Relaxed point defects in MoTi4Si4 (P41212)

Each is one defect in a periodic cell, named by the atoms that it adds and removes. Nearby atoms may have rearranged, and its site needn't be the most stable one. Unless it was free, the lattice is the bulk crystal's, which may come from another functional.

One Ti vacancy (Mo8Si32Ti31), relaxed in r2SCAN:
71
Lattice="6.6323 6.6323 0 -6.6323 6.6323 0 0 0 12.1364" pbc="T T T"
Mo 1.132 1.146 0.009
Ti -3.381 5.586 0.326
Ti 3.304 5.597 0.381
Si 1.307 10.233 0.766
Si 1.204 3.678 0.877
Si 5.248 7.56 0.938
Si -1.284 7.345 0.972
Ti -3.345 8.94 1.538
Ti 0.026 12.27 1.471
Ti 3.299 8.978 1.574
Si -1.865 4.361 2.002
Si -1.939 10.861 2.102
Si 1.814 6.831 2.211
Si -4.641 6.921 2.263
Ti 0.022 2.228 2.709
Ti 0.007 8.88 2.663
Mo -4.44 4.445 3.022
Mo 2.223 4.437 3.067
Ti -2.295 6.611 3.402
Ti 4.344 6.624 3.366
Si -0.24 4.703 3.696
Si -0.281 11.251 3.806
Si 2.406 8.562 3.934
Si -4.241 8.571 3.968
Ti -2.281 3.373 4.44
Ti -2.324 9.982 4.521
Ti -5.641 6.594 4.593
Ti 1.027 6.608 4.626
Si -0.936 1.371 5.122
Si -0.92 8.005 5.119
Si -3.599 5.312 5.282
Si 3.046 5.325 5.307
Ti 1.051 3.34 5.705
Ti 1.08 9.949 5.71
Mo -1.121 5.495 6.05
Mo -1.126 12.128 6.072
Ti -3.305 7.694 6.408
Ti 3.333 7.7 6.406
Si -1.306 3.029 6.824
Si -1.3 9.655 6.846
Si -5.252 5.699 7.002
Si 1.38 5.693 7.014
Ti -0.034 0.991 7.545
Ti -0.029 7.616 7.544
Ti -3.276 4.299 7.609
Ti 3.355 4.298 7.633
Si 1.946 2.387 8.187
Si 1.946 9.011 8.166
Si -2.008 6.341 8.311
Si 4.619 6.343 8.331
Ti -0.009 4.378 8.766
Ti -0.016 11.015 8.756
Mo -2.184 2.187 9.1
Mo -2.188 8.821 9.109
Ti 2.245 6.625 9.46
Ti -4.365 6.652 9.464
Si 0.29 2.005 9.881
Si 0.289 8.652 9.878
Si -2.391 4.702 10.037
Si 4.232 4.688 10.052
Ti 2.291 3.303 10.642
Ti -0.984 6.683 10.625
Ti 2.322 9.92 10.569
Ti 5.633 6.666 10.665
Si 0.917 11.892 11.197
Si 0.895 5.301 11.299
Si 3.59 7.948 11.368
Si -3.004 7.958 11.385
Ti -1.058 3.259 11.746
Ti -1.078 9.921 11.803
Mo 1.119 7.775 12.13

One Mo vacancy (Mo7Si32Ti32), relaxed in r2SCAN:
71
Lattice="6.6323 6.6323 0 -6.6323 6.6323 0 0 0 12.1364" pbc="T T T"
Mo 1.133 7.765 0
Ti -3.309 5.549 0.353
Ti 3.274 5.596 0.36
Si 1.302 3.59 0.762
Si 1.307 10.246 0.77
Si -1.381 7.563 0.924
Si 5.24 7.569 0.94
Ti 0.032 12.297 1.447
Ti 0.025 5.645 1.475
Ti -3.351 8.98 1.532
Ti 3.269 8.968 1.554
Si -1.952 4.256 2.111
Si -1.936 10.89 2.077
Si -4.635 6.949 2.193
Si 1.99 6.933 2.262
Ti -0.021 2.283 2.692
Ti -0.004 8.894 2.679
Mo -4.449 4.462 3.035
Mo 2.185 4.462 3.031
Ti -2.271 6.626 3.384
Ti 4.354 6.625 3.382
Si -0.292 4.631 3.81
Si -0.291 11.277 3.791
Si -4.254 8.574 3.94
Si 2.373 8.584 3.964
Ti -2.332 3.349 4.513
Ti -2.333 9.985 4.497
Ti -5.632 6.607 4.582
Ti 0.989 6.602 4.598
Si -0.93 1.373 5.128
Si -0.94 8.007 5.128
Si -3.602 5.331 5.294
Si 3.029 5.322 5.3
Ti 1.066 3.32 5.71
Ti 1.059 9.966 5.719
Mo -1.131 5.501 6.068
Mo 5.505 5.505 6.068
Ti -3.312 7.699 6.427
Ti 3.334 7.691 6.417
Si -1.301 3.031 6.842
Si -1.31 9.662 6.836
Si -5.259 5.702 7.009
Si 1.375 5.692 7.008
Ti -0.03 7.621 7.539
Ti -0.025 1 7.554
Ti -3.283 4.3 7.623
Ti 3.353 4.3 7.639
Si 1.942 2.379 8.196
Si 1.952 9.005 8.172
Si -2.001 6.341 8.327
Si 4.644 6.341 8.345
Ti -0.006 4.361 8.752
Ti -0.008 10.986 8.754
Mo -2.171 2.184 9.101
Mo -2.17 8.817 9.106
Ti -4.35 6.611 9.444
Ti 2.262 6.628 9.458
Si 0.317 1.998 9.944
Si 0.3 8.622 9.874
Si -2.376 4.68 10.026
Si 4.257 4.696 10.06
Ti 2.348 3.281 10.604
Ti 2.336 9.901 10.582
Ti -0.987 6.657 10.661
Ti 5.665 6.664 10.69
Si 0.931 5.252 11.213
Si 0.937 11.872 11.196
Si -3.043 7.934 11.374
Si 3.613 7.94 11.367
Ti -1.084 3.323 11.784
Ti -1.036 9.906 11.776

One Si vacancy (Mo8Si31Ti32), relaxed in r2SCAN:
71
Lattice="6.6323 6.6323 0 -6.6323 6.6323 0 0 0 12.1364" pbc="T T T"
Mo 1.146 7.848 0.023
Ti -3.304 5.575 0.34
Ti 3.292 5.565 0.356
Si 1.281 3.613 0.751
Si 1.322 10.264 0.779
Si 5.243 7.546 0.936
Si -1.348 7.561 0.917
Ti 0.056 5.621 1.406
Ti -3.35 8.957 1.534
Ti 0.039 12.285 1.482
Ti 3.289 8.972 1.563
Si -1.928 4.253 2.093
Si -1.939 10.878 2.093
Si 2.002 6.923 2.235
Si -4.612 6.922 2.253
Ti 0.022 2.248 2.676
Ti 0.015 8.894 2.685
Mo 2.191 4.45 3.029
Mo -4.442 4.459 3.038
Ti -2.242 6.624 3.365
Ti 4.369 6.619 3.38
Si -0.281 4.635 3.787
Si -0.288 11.262 3.813
Si -4.242 8.578 3.958
Si 2.383 8.578 3.965
Ti -2.326 3.357 4.501
Ti -2.327 9.983 4.512
Ti -5.638 6.603 4.59
Ti 0.992 6.603 4.576
Si -0.933 1.372 5.123
Si -0.932 8.009 5.137
Si -3.6 5.332 5.296
Si 3.03 5.326 5.289
Ti 1.058 3.324 5.715
Ti 1.06 9.963 5.727
Mo -1.13 5.5 6.066
Mo 5.497 5.5 6.074
Ti -3.301 7.693 6.426
Ti 3.323 7.703 6.41
Si -1.335 3.012 6.82
Si -1.314 9.661 6.852
Si -5.261 5.701 7.007
Si 1.377 5.71 6.989
Ti -0.045 0.988 7.546
Ti -3.284 4.323 7.64
Ti 3.335 4.305 7.628
Ti -0.029 7.625 7.552
Si 1.937 2.385 8.181
Si 1.937 9.028 8.173
Si 4.601 6.344 8.335
Si -1.982 6.349 8.366
Ti -0.051 4.326 8.627
Ti -0.026 11.02 8.771
Mo -2.186 8.827 9.112
Mo 4.433 8.809 9.096
Ti -4.378 6.649 9.445
Ti 2.213 6.656 9.469
Si 0.261 2.029 9.882
Si 0.289 8.64 9.891
Si -2.312 4.67 10.051
Si 4.189 4.71 10.067
Ti 2.235 3.354 10.608
Ti 2.343 9.944 10.574
Ti -0.785 6.552 10.711
Ti 5.641 6.662 10.662
Si 0.941 11.907 11.205
Si -2.989 7.951 11.325
Si 3.576 7.926 11.364
Ti -1.092 3.232 11.825
Ti -1.048 9.951 11.787
Mo -5.498 7.759 12.132
